Relaxed structures: Pnna BiTaO4(010) on P63mc ZnO(11-20)

1 cell of BiTaO4(010) on 1 of ZnO(11-20), with [001] along [0001]; the film is strained by +4.8% and −0.6% in the plane and −1.8% along its normal. The learned potential PET-MAD placed the film on the substrate, for up to three pairs of terminations. DFT then relaxed up to 6 Å on each side of the interface, with the rest of the substrate held and the rest of the film rigid, and the same atoms of each slab alone.

The interface (8 Bi, 60 O, 8 Ta and 28 Zn atoms), relaxed in r2SCAN+rVV10:
104
Lattice="5.2019 0 0 0 5.5981 0 0 0 57.6" pbc="T T F"
O 3.242 0.98 6.626
O 0.642 4.628 6.628
Zn 5.065 0.711 6.872
Zn 2.465 4.895 6.874
O 0.631 1.843 8.248
Zn 2.601 1.911 8.197
Zn 0 3.692 8.195
O 3.232 3.761 8.246
O 3.218 0.95 9.844
O 0.618 4.651 9.845
Zn 5.193 0.916 9.878
Zn 2.592 4.683 9.879
O 0.627 1.866 11.467
Zn 2.603 1.866 11.467
Zn 0.002 3.732 11.467
O 3.228 3.732 11.467
Zn 0.002 0.933 13.083
O 3.228 0.933 13.083
O 0.627 4.665 13.083
Zn 2.603 4.665 13.083
O 0.627 1.866 14.699
Zn 2.603 1.866 14.699
Zn 0.002 3.732 14.699
O 3.228 3.732 14.699
Zn 0.002 0.933 16.315
O 3.228 0.933 16.315
O 0.627 4.665 16.315
Zn 2.603 4.665 16.315
O 0.627 1.866 17.931
Zn 2.603 1.866 17.931
Zn 0.002 3.732 17.931
O 3.228 3.732 17.931
Zn 0.002 0.933 19.547
O 3.228 0.933 19.547
O 0.627 4.665 19.547
Zn 2.603 4.665 19.547
O 0.627 1.866 21.163
Zn 2.603 1.866 21.163
Zn 0.002 3.732 21.163
O 3.228 3.732 21.163
Zn 5.186 0.906 22.73
O 3.216 0.928 22.787
O 0.624 4.651 22.782
Zn 2.6 4.655 22.791
O 0.634 1.857 24.311
Zn 2.603 1.86 24.421
O 3.225 3.728 24.401
Zn 5.197 3.707 24.392
Zn 5.149 0.844 25.81
O 0.64 4.623 26.025
O 3.207 0.924 26.061
Zn 2.621 4.639 26.077
O 0.645 1.794 27.359
Zn 5.188 3.592 27.568
O 3.3 3.706 27.603
Zn 2.573 1.974 27.654
Bi 0.06 0.574 29.12
O 0.706 3.988 29.432
O 2.124 1.059 29.479
O 4.403 2.036 30.725
O 3.934 4.979 30.908
Ta 0.229 3.578 31.255
Ta 2.748 0.793 31.351
O 1.282 5.293 31.834
O 1.74 2.513 31.857
O 3.558 0.982 33.147
O 4.645 3.742 33.108
Bi 0.036 0.118 34.215
Bi 2.97 2.917 34.221
O 4.582 2.029 35.341
O 3.626 4.827 35.339
O 1.49 0.795 36.47
O 1.52 3.594 36.471
Ta 0.203 2.396 37.102
Ta 2.806 5.195 37.105
O 4.146 0.771 37.738
O 4.067 3.57 37.737
O 1.029 2.036 38.869
O 1.978 4.839 38.868
Bi 0.369 0.137 39.989
Bi 2.635 2.932 39.995
O 1.983 1.02 41.111
O 1.026 3.822 41.114
O 4.08 2.265 42.242
O 4.125 5.061 42.246
Ta 2.804 0.658 42.878
Ta 0.202 3.457 42.876
O 1.531 2.271 43.509
O 1.472 5.073 43.512
O 3.631 1.017 44.642
O 4.58 3.811 44.645
Bi 0.036 0.118 45.762
Bi 2.97 2.917 45.768
O 4.61 2.047 46.83
O 3.653 4.836 46.931
O 1.494 0.873 47.972
O 1.418 3.734 47.974
Ta 0.302 2.356 48.6
Ta 2.805 5.262 48.685
O 4.074 0.908 49.232
O 3.992 3.51 49.213
O 1.148 2.206 50.328
O 2.216 4.841 50.479
Bi 2.94 2.962 50.98

The strained slab of Pnna BiTaO4(010) alone (8 Bi, 32 O and 8 Ta atoms), relaxed in r2SCAN+rVV10:
48
Lattice="5.2019 0 0 0 5.5981 0 0 0 35.84" pbc="T T F"
Bi 5.191 0.35 7.006
O 0.781 4.003 7.416
O 1.898 0.983 7.527
O 4.346 2.025 8.537
O 4.073 5.072 8.657
Ta 0.222 3.473 9.146
Ta 2.683 0.756 9.264
O 1.658 2.373 9.851
O 1.456 5.089 9.882
O 4.544 3.8 10.917
O 3.614 1.022 11.016
Bi 0.031 0.127 12.104
Bi 2.965 2.925 12.109
O 4.577 2.038 13.229
O 3.62 4.836 13.227
O 1.484 0.803 14.359
O 1.515 3.603 14.36
Ta 0.198 2.405 14.991
Ta 2.8 5.204 14.993
O 4.14 0.78 15.627
O 4.061 3.579 15.625
O 1.023 2.045 16.758
O 1.972 4.848 16.756
Bi 0.364 0.145 17.877
Bi 2.629 2.94 17.884
O 1.978 1.028 19
O 1.02 3.83 19.002
O 4.074 2.274 20.131
O 4.12 5.07 20.135
Ta 2.798 0.666 20.766
Ta 0.197 3.465 20.765
O 1.525 2.279 21.398
O 1.466 5.081 21.4
O 3.625 1.026 22.53
O 4.574 3.82 22.534
Bi 0.031 0.127 23.651
Bi 2.965 2.925 23.656
O 4.604 2.056 24.718
O 3.647 4.844 24.819
O 1.488 0.882 25.86
O 1.412 3.742 25.862
Ta 0.296 2.365 26.489
Ta 2.8 5.271 26.573
O 4.068 0.917 27.121
O 3.986 3.519 27.101
O 1.142 2.215 28.217
O 2.211 4.85 28.367
Bi 2.934 2.97 28.868
